Relaxed structures from a DFT study of Zn on Ga's site at the Ga core of the 90° Shockley partial in GaP (F-43m)

They can include metastable forms and reference structures, such as a clean host or a free molecule. Learned potentials proposed many of the starting structures, and made any amorphous part.

The defect in the dipole's cell (Ga287P288Zn, charge -1), relaxed in r2SCAN:
576
Lattice="18.8726 -18.9398 0.0166 21.1277 18.9398 -0.0294 0 0 15.4207" pbc="T T T"
Ga 21.849 -15.38 0.012
P 15.073 -13.009 0.011
P 21.75 -13.017 0.008
Ga 17.308 -12.216 0.011
P 10.56 -9.854 0.021
P 17.277 -9.854 0.009
Ga 19.508 -9.067 0.006
P 19.544 -6.704 0.007
P 26.159 -6.721 0.002
Ga 28.374 -5.966 0.021
Ga 8.261 -5.876 0.017
Ga 21.77 -5.915 0.003
P 28.438 -3.597 0.017
P 34.83 -3.647 -0.008
P 8.161 -3.519 0.006
P 15.223 -3.535 0.008
P 21.896 -3.55 0.002
Ga 3.653 -2.756 0.012
Ga 24.124 -2.758 -0.006
P 17.834 -0.411 0.008
Ga 1.05 0.398 0.015
Ga 7.603 0.382 0.049
P 34.079 2.717 0.003
P 20.338 2.756 -0.003
Ga 16.006 3.606 0.003
Ga 22.573 3.559 -0.006
Ga 36.307 3.569 -0.012
P 22.683 5.921 -0.002
P 29.431 5.867 0.034
P 16.075 5.951 0.006
Ga 18.278 6.721 -0.001
Ga 24.921 6.704 0.003
Ga 31.678 6.696 0
P 11.668 9.046 -0.01
P 18.295 9.075 0.003
P 24.953 9.069 -0.001
Ga 13.876 9.808 0.027
Ga 20.504 9.868 -0.005
Ga 27.189 9.865 0.01
P 20.462 12.229 -0.01
P 27.159 12.232 -0.007
Ga 16.046 12.943 -0.006
Ga 22.677 13.021 -0.012
P 22.562 15.381 -0.023
Ga 18.12 16.151 -0.021
P 3.295 -0.401 0.066
Ga 29.414 3.479 0.089
P 13.849 12.157 0.069
Ga 30.657 -2.894 0.225
Ga 13.427 0.583 0.262
P 31.26 -0.6 0.749
Ga 11.187 0.571 1.291
P 33.326 -0.599 1.642
P 11.759 -3.433 1.778
P 10.56 2.82 1.825
P 16.322 -16.168 1.934
Ga 18.543 -15.369 1.938
P 18.429 -13.012 1.935
P 25.043 -12.987 1.913
Ga 13.915 -12.242 1.939
Ga 20.649 -12.224 1.934
P 13.911 -9.859 1.933
P 20.614 -9.864 1.931
P 27.219 -9.865 1.915
Ga 16.156 -9.053 1.937
Ga 22.827 -9.071 1.931
Ga 29.439 -9.145 1.929
P 29.43 -6.808 1.936
P 16.191 -6.687 1.94
P 22.857 -6.713 1.929
P 9.442 -6.639 1.938
Ga 18.435 -5.906 1.935
Ga 25.072 -5.941 1.927
Ga 11.694 -5.791 1.869
P 25.168 -3.577 1.922
P 4.818 -3.53 1.948
P 18.563 -3.544 1.939
Ga 33.748 -2.922 1.933
Ga 20.806 -2.752 1.925
Ga 27.379 -2.824 1.937
Zn 14.097 -2.709 1.899
P 27.707 -0.463 1.868
P 21.144 -0.397 1.907
Ga 23.403 0.402 1.858
Ga 37.751 0.413 1.893
P 4.073 2.76 1.92
P 17.053 2.769 1.928
P 23.697 2.757 1.911
Ga 32.838 3.441 1.932
Ga 25.974 3.522 1.919
Ga 6.246 3.604 1.889
Ga 19.259 3.559 1.928
Ga 12.722 3.663 1.901
P 32.794 5.843 1.919
P 19.364 5.921 1.927
P 26.053 5.895 1.925
P 12.765 5.994 1.925
Ga 8.371 6.733 1.873
Ga 14.979 6.713 1.934
Ga 21.58 6.717 1.927
P 21.613 9.081 1.925
P 28.331 9.063 1.938
Ga 17.186 9.843 1.932
Ga 23.838 9.874 1.925
P 17.146 12.198 1.932
P 23.808 12.24 1.919
Ga 19.343 13.002 1.92
Ga 26.039 13.046 1.924
P 19.229 15.362 1.906
Ga 21.423 16.169 1.903
P 21.102 18.53 1.905
Ga 9.435 -9.025 1.952
Ga 31.625 -6.059 2.04
Ga 7.057 -2.691 1.979
P 14.662 -0.4 1.976
Ga 4.451 0.403 1.978
Ga 16.815 0.407 1.954
Ga 28.307 6.676 1.965
P 14.984 9.058 1.95
P 6.734 -0.333 2.098
P 30.49 2.657 2.067
P 31.585 -3.719 2.173
Ga 29.858 0.367 2.377
P 11.334 -0.357 3.521
Ga 10.765 -2.656 3.745
Ga 26.599 0.384 3.747
Ga 34.297 0.39 3.716
Ga 26.117 -9.117 3.848
P 12.817 -6.621 3.825
P 21.892 -3.556 3.849
Ga 24.115 -2.769 3.845
P 24.394 -0.41 3.82
P 36.592 -0.413 3.76
Ga 1.072 0.403 3.84
P 34.05 2.74 3.837
P 13.747 2.767 3.819
P 7.286 2.882 3.837
Ga 15.952 3.542 3.847
Ga 9.486 3.648 3.765
Ga 22.587 3.555 3.843
Ga 36.3 3.557 3.825
P 22.695 5.923 3.849
P 9.469 5.99 3.795
Ga 11.673 6.739 3.849
P 24.974 9.088 3.849
P 20.454 12.216 3.847
P 27.215 12.29 3.847
Ga 22.667 13.011 3.844
P 22.547 15.37 3.833
Ga 18.12 16.17 3.825
P 19.65 -16.176 3.864
Ga 21.858 -15.38 3.867
P 15.069 -13.02 3.861
P 21.747 -13.023 3.861
Ga 17.305 -12.224 3.861
Ga 23.952 -12.233 3.854
P 10.561 -9.861 3.872
P 17.279 -9.863 3.859
P 23.909 -9.88 3.856
Ga 19.508 -9.073 3.858
Ga 12.796 -9.007 3.851
P 26.117 -6.776 3.854
P 19.547 -6.712 3.856
Ga 28.336 -6.093 3.862
Ga 21.769 -5.917 3.855
Ga 8.336 -5.769 3.87
Ga 15.089 -5.838 3.873
P 28.33 -3.77 3.851
P 34.837 -3.62 3.877
P 15.172 -3.492 3.862
P 8.349 -3.359 3.878
Ga 3.631 -2.766 3.864
Ga 17.441 -2.75 3.869
P 3.297 -0.407 3.861
P 17.83 -0.396 3.908
Ga 13.558 0.377 3.861
Ga 20.076 0.396 3.866
P 27.074 2.715 3.872
P 20.351 2.758 3.851
P 16.047 5.907 3.86
P 29.426 5.861 3.919
Ga 18.256 6.693 3.854
Ga 24.934 6.714 3.85
Ga 31.679 6.685 3.856
P 11.664 9.077 3.857
P 18.284 9.053 3.856
Ga 13.884 9.8 3.885
Ga 20.493 9.855 3.853
Ga 27.215 9.903 3.858
P 13.866 12.138 3.926
Ga 16.046 12.96 3.865
Ga 29.399 3.473 3.985
Ga 30.444 -2.923 4.102
Ga 7.737 0.573 4.097
P 29.878 -0.614 4.645
Ga 9.962 0.565 5.155
P 27.803 -0.606 5.513
P 33.418 -0.464 5.691
Ga 37.727 0.403 5.699
P 10.525 2.817 5.679
Ga 12.727 3.573 5.747
Ga 8.375 6.726 5.738
P 21.114 18.54 5.732
P 16.301 -16.176 5.784
Ga 18.53 -15.38 5.789
P 18.421 -13.02 5.791
P 25.042 -12.986 5.795
Ga 13.948 -12.206 5.789
Ga 20.643 -12.233 5.79
P 20.607 -9.872 5.788
P 27.221 -9.866 5.776
P 13.927 -9.837 5.776
Ga 16.172 -9.057 5.788
Ga 22.821 -9.081 5.781
Ga 29.435 -9.124 5.802
Ga 9.442 -9.023 5.798
P 29.429 -6.784 5.811
P 16.211 -6.7 5.78
P 22.846 -6.724 5.783
P 9.451 -6.632 5.796
Ga 25.061 -5.966 5.783
Ga 18.451 -5.911 5.785
Ga 11.714 -5.809 5.772
P 4.794 -3.556 5.786
P 18.587 -3.552 5.778
P 25.134 -3.611 5.781
P 11.767 -3.423 5.77
Ga 27.342 -2.915 5.761
Ga 20.826 -2.757 5.782
Ga 33.729 -2.831 5.789
Ga 7.016 -2.704 5.779
Ga 14.111 -2.692 5.805
P 21.159 -0.403 5.786
Ga 4.295 0.395 5.82
Ga 16.683 0.395 5.827
Ga 23.384 0.414 5.767
P 4.067 2.764 5.782
P 17.025 2.754 5.781
P 23.683 2.767 5.779
Ga 19.248 3.542 5.774
Ga 32.92 3.547 5.804
Ga 6.249 3.605 5.785
Ga 25.944 3.551 5.774
P 12.752 5.932 5.765
P 19.356 5.909 5.78
P 26.044 5.917 5.785
P 32.843 5.913 5.781
Ga 14.962 6.69 5.789
Ga 21.577 6.704 5.776
Ga 28.296 6.703 5.82
P 14.978 9.041 5.81
P 21.609 9.069 5.778
P 28.33 9.084 5.793
Ga 17.183 9.827 5.784
Ga 23.835 9.86 5.776
P 17.152 12.181 5.782
P 23.799 12.225 5.77
Ga 19.343 13.006 5.773
Ga 26.027 13.026 5.768
P 19.228 15.371 5.758
Ga 21.425 16.176 5.759
Ga 31.634 -6.047 5.865
P 31.603 -3.704 5.95
P 6.481 -0.387 5.855
P 14.392 -0.33 5.935
P 30.685 2.705 5.927
Ga 31.282 0.41 6.23
P 9.798 -0.377 7.368
Ga 10.41 -2.671 7.606
P 24.548 -0.409 7.632
Ga 26.85 0.388 7.584
Ga 34.533 0.376 7.572
Ga 9.499 3.619 7.622
P 19.641 -16.178 7.719
Ga 21.849 -15.381 7.721
P 15.073 -13.01 7.72
P 21.751 -13.018 7.717
Ga 17.309 -12.221 7.722
Ga 23.948 -12.195 7.71
P 10.56 -9.853 7.73
P 17.28 -9.859 7.719
P 23.922 -9.843 7.71
Ga 19.51 -9.07 7.716
Ga 26.138 -9.078 7.702
Ga 12.806 -9.042 7.708
P 12.845 -6.668 7.685
P 19.548 -6.707 7.716
P 26.159 -6.721 7.712
Ga 28.374 -5.966 7.731
Ga 8.268 -5.873 7.724
Ga 15.108 -5.897 7.708
Ga 21.774 -5.917 7.714
P 21.902 -3.551 7.712
P 28.438 -3.596 7.726
P 34.829 -3.647 7.703
P 8.176 -3.515 7.721
P 15.232 -3.539 7.711
Ga 3.652 -2.756 7.724
Ga 17.5 -2.76 7.709
Ga 24.128 -2.758 7.704
P 17.837 -0.408 7.71
P 36.736 -0.421 7.659
Ga 1.05 0.398 7.725
Ga 20.064 0.4 7.695
P 27.112 2.735 7.677
P 34.079 2.717 7.714
P 7.336 2.771 7.693
P 20.337 2.758 7.707
P 13.814 2.884 7.702
Ga 16.006 3.601 7.709
Ga 22.574 3.56 7.704
Ga 36.307 3.568 7.698
P 16.073 5.947 7.717
P 22.683 5.922 7.709
P 29.432 5.868 7.744
P 9.464 5.963 7.66
Ga 11.674 6.707 7.69
Ga 18.277 6.718 7.709
Ga 24.922 6.705 7.713
Ga 31.678 6.696 7.71
P 11.667 9.048 7.701
P 18.294 9.073 7.714
P 24.955 9.071 7.71
Ga 13.875 9.809 7.737
Ga 20.503 9.866 7.705
Ga 27.192 9.868 7.72
P 20.461 12.228 7.701
P 27.164 12.236 7.704
Ga 16.045 12.943 7.704
Ga 22.676 13.02 7.698
P 22.561 15.381 7.689
Ga 18.12 16.151 7.689
P 3.295 -0.402 7.777
Ga 7.597 0.385 7.757
Ga 29.415 3.479 7.799
P 13.849 12.157 7.779
Ga 30.657 -2.894 7.934
Ga 13.398 0.579 7.933
P 31.26 -0.6 8.459
Ga 11.173 0.575 9
P 33.326 -0.599 9.352
P 11.776 -3.427 9.497
P 10.557 2.823 9.534
P 16.322 -16.169 9.644
Ga 18.544 -15.371 9.649
P 18.431 -13.015 9.646
P 25.043 -12.986 9.623
Ga 13.916 -12.246 9.649
Ga 20.65 -12.226 9.644
P 13.912 -9.863 9.643
P 20.616 -9.866 9.641
P 27.219 -9.865 9.626
Ga 16.159 -9.066 9.647
Ga 22.829 -9.073 9.641
Ga 29.438 -9.144 9.639
P 29.43 -6.807 9.646
P 22.86 -6.714 9.64
P 9.452 -6.627 9.648
Ga 18.446 -5.914 9.645
Ga 25.074 -5.941 9.637
Ga 11.717 -5.811 9.583
P 25.171 -3.578 9.633
P 18.576 -3.549 9.649
Ga 33.747 -2.922 9.643
Ga 20.821 -2.752 9.636
Ga 27.381 -2.824 9.648
Ga 14.134 -2.701 9.614
P 27.708 -0.462 9.578
P 21.148 -0.396 9.618
Ga 23.408 0.404 9.568
Ga 37.751 0.413 9.603
P 4.073 2.76 9.631
P 17.044 2.757 9.638
P 23.699 2.758 9.621
Ga 32.838 3.44 9.642
Ga 25.976 3.524 9.63
Ga 6.246 3.604 9.6
Ga 19.255 3.552 9.638
Ga 12.72 3.663 9.61
P 32.794 5.843 9.63
P 19.36 5.915 9.638
P 26.055 5.898 9.635
P 12.764 5.993 9.636
Ga 8.371 6.733 9.584
Ga 14.979 6.711 9.644
Ga 21.578 6.714 9.637
P 21.612 9.079 9.635
P 28.336 9.069 9.648
Ga 17.185 9.842 9.643
Ga 23.838 9.874 9.635
P 17.145 12.197 9.642
P 23.809 12.24 9.629
Ga 19.342 13.001 9.63
Ga 26.04 13.046 9.634
P 19.228 15.361 9.617
Ga 21.421 16.169 9.614
P 21.101 18.53 9.615
Ga 9.442 -9.02 9.662
P 16.199 -6.697 9.65
Ga 31.625 -6.059 9.75
P 4.822 -3.529 9.658
Ga 7.061 -2.687 9.689
P 14.639 -0.383 9.687
Ga 4.45 0.403 9.688
Ga 16.837 0.39 9.663
Ga 28.31 6.679 9.675
P 14.983 9.056 9.66
P 6.734 -0.331 9.809
P 30.49 2.657 9.778
P 31.585 -3.718 9.883
Ga 29.858 0.367 10.088
P 11.322 -0.353 11.231
Ga 34.297 0.39 11.426
P 12.817 -6.629 11.545
Ga 10.77 -2.647 11.485
P 24.396 -0.41 11.531
P 36.592 -0.413 11.47
Ga 1.071 0.402 11.55
Ga 26.6 0.384 11.458
P 34.049 2.739 11.548
P 13.746 2.76 11.525
P 7.285 2.882 11.548
Ga 9.484 3.647 11.48
Ga 36.3 3.556 11.535
P 9.468 5.989 11.506
P 22.546 15.37 11.542
Ga 18.12 16.17 11.536
P 19.65 -16.176 11.575
Ga 21.858 -15.381 11.578
P 15.069 -13.022 11.572
P 21.747 -13.024 11.572
Ga 17.307 -12.23 11.57
Ga 23.952 -12.234 11.566
P 10.561 -9.862 11.584
P 17.282 -9.869 11.568
P 23.91 -9.88 11.567
Ga 19.511 -9.076 11.569
Ga 26.117 -9.118 11.559
Ga 12.797 -9.018 11.565
P 26.118 -6.776 11.566
P 19.551 -6.715 11.568
Ga 28.336 -6.092 11.574
Ga 15.088 -5.869 11.578
Ga 21.773 -5.919 11.565
Ga 8.341 -5.768 11.584
P 28.33 -3.77 11.563
P 21.899 -3.557 11.561
P 34.836 -3.621 11.587
P 15.182 -3.502 11.582
P 8.358 -3.357 11.585
Ga 3.63 -2.766 11.573
Ga 24.12 -2.769 11.556
Ga 17.473 -2.744 11.577
P 3.297 -0.407 11.572
P 17.831 -0.393 11.625
Ga 13.536 0.377 11.605
Ga 20.083 0.398 11.577
P 27.075 2.715 11.582
P 20.35 2.758 11.562
Ga 15.953 3.538 11.562
Ga 22.588 3.556 11.554
P 16.045 5.902 11.57
P 22.695 5.923 11.559
P 29.427 5.861 11.629
Ga 11.672 6.74 11.56
Ga 18.255 6.69 11.565
Ga 24.935 6.715 11.56
Ga 31.68 6.684 11.566
P 11.664 9.077 11.567
P 18.283 9.051 11.566
P 24.976 9.09 11.559
Ga 13.883 9.8 11.595
Ga 20.492 9.853 11.563
Ga 27.217 9.905 11.569
P 13.866 12.138 11.636
P 20.453 12.216 11.557
P 27.219 12.292 11.557
Ga 16.045 12.96 11.576
Ga 22.667 13.011 11.553
Ga 29.4 3.473 11.695
Ga 30.444 -2.923 11.813
Ga 7.734 0.573 11.81
P 29.878 -0.614 12.356
Ga 9.954 0.563 12.881
P 27.803 -0.606 13.224
P 33.419 -0.464 13.401
Ga 37.727 0.403 13.41
P 10.525 2.815 13.391
Ga 8.375 6.725 13.449
P 21.114 18.54 13.443
P 16.301 -16.176 13.495
Ga 18.53 -15.38 13.501
P 18.421 -13.02 13.502
P 25.042 -12.986 13.506
Ga 13.949 -12.207 13.5
Ga 20.642 -12.233 13.501
P 20.607 -9.872 13.499
P 27.221 -9.867 13.487
P 13.928 -9.838 13.489
Ga 16.173 -9.058 13.493
Ga 22.821 -9.081 13.492
Ga 29.435 -9.124 13.513
Ga 9.442 -9.024 13.512
P 29.429 -6.785 13.522
P 16.212 -6.702 13.489
P 22.846 -6.724 13.495
P 9.451 -6.632 13.509
Ga 25.061 -5.966 13.494
Ga 18.451 -5.911 13.493
Ga 11.714 -5.81 13.496
P 4.793 -3.556 13.492
P 18.588 -3.552 13.492
P 25.134 -3.611 13.493
P 11.764 -3.424 13.495
Ga 27.342 -2.915 13.473
Ga 20.827 -2.757 13.489
Ga 33.729 -2.831 13.5
Ga 7.015 -2.702 13.492
P 21.158 -0.402 13.498
Ga 4.295 0.395 13.53
Ga 23.383 0.414 13.477
P 4.067 2.764 13.493
P 17.024 2.753 13.495
P 23.682 2.767 13.489
Ga 19.248 3.541 13.488
Ga 32.92 3.547 13.515
Ga 6.25 3.604 13.498
Ga 12.727 3.57 13.46
Ga 25.944 3.551 13.485
P 12.752 5.929 13.472
P 19.356 5.909 13.491
P 26.044 5.917 13.495
P 32.843 5.913 13.491
Ga 14.962 6.689 13.499
Ga 21.577 6.704 13.486
Ga 28.296 6.703 13.531
P 14.977 9.04 13.519
P 21.609 9.069 13.488
P 28.33 9.083 13.504
Ga 17.183 9.827 13.494
Ga 23.835 9.86 13.486
P 17.152 12.181 13.492
P 23.799 12.225 13.479
Ga 19.343 13.006 13.483
Ga 26.027 13.026 13.478
P 19.228 15.371 13.468
Ga 21.425 16.176 13.469
Ga 31.634 -6.048 13.576
Ga 14.107 -2.693 13.554
P 6.481 -0.386 13.568
Ga 16.682 0.394 13.552
P 30.685 2.704 13.637
P 31.603 -3.704 13.66
P 14.391 -0.33 13.658
Ga 31.282 0.41 13.941
P 9.801 -0.387 15.087
P 24.546 -0.409 15.343
Ga 26.848 0.388 15.295
Ga 34.533 0.376 15.282
Ga 9.501 3.617 15.337
P 19.641 -16.177 15.43
Ga 23.948 -12.194 15.421
P 23.922 -9.843 15.421
Ga 26.138 -9.078 15.413
Ga 12.805 -9.034 15.42
P 12.846 -6.664 15.403
Ga 15.11 -5.87 15.412
Ga 17.468 -2.767 15.416
Ga 10.399 -2.691 15.353
P 36.736 -0.42 15.369
Ga 20.055 0.397 15.406
P 27.111 2.734 15.387
P 7.337 2.769 15.404
P 13.816 2.889 15.411
P 9.465 5.962 15.37
Ga 11.675 6.705 15.399
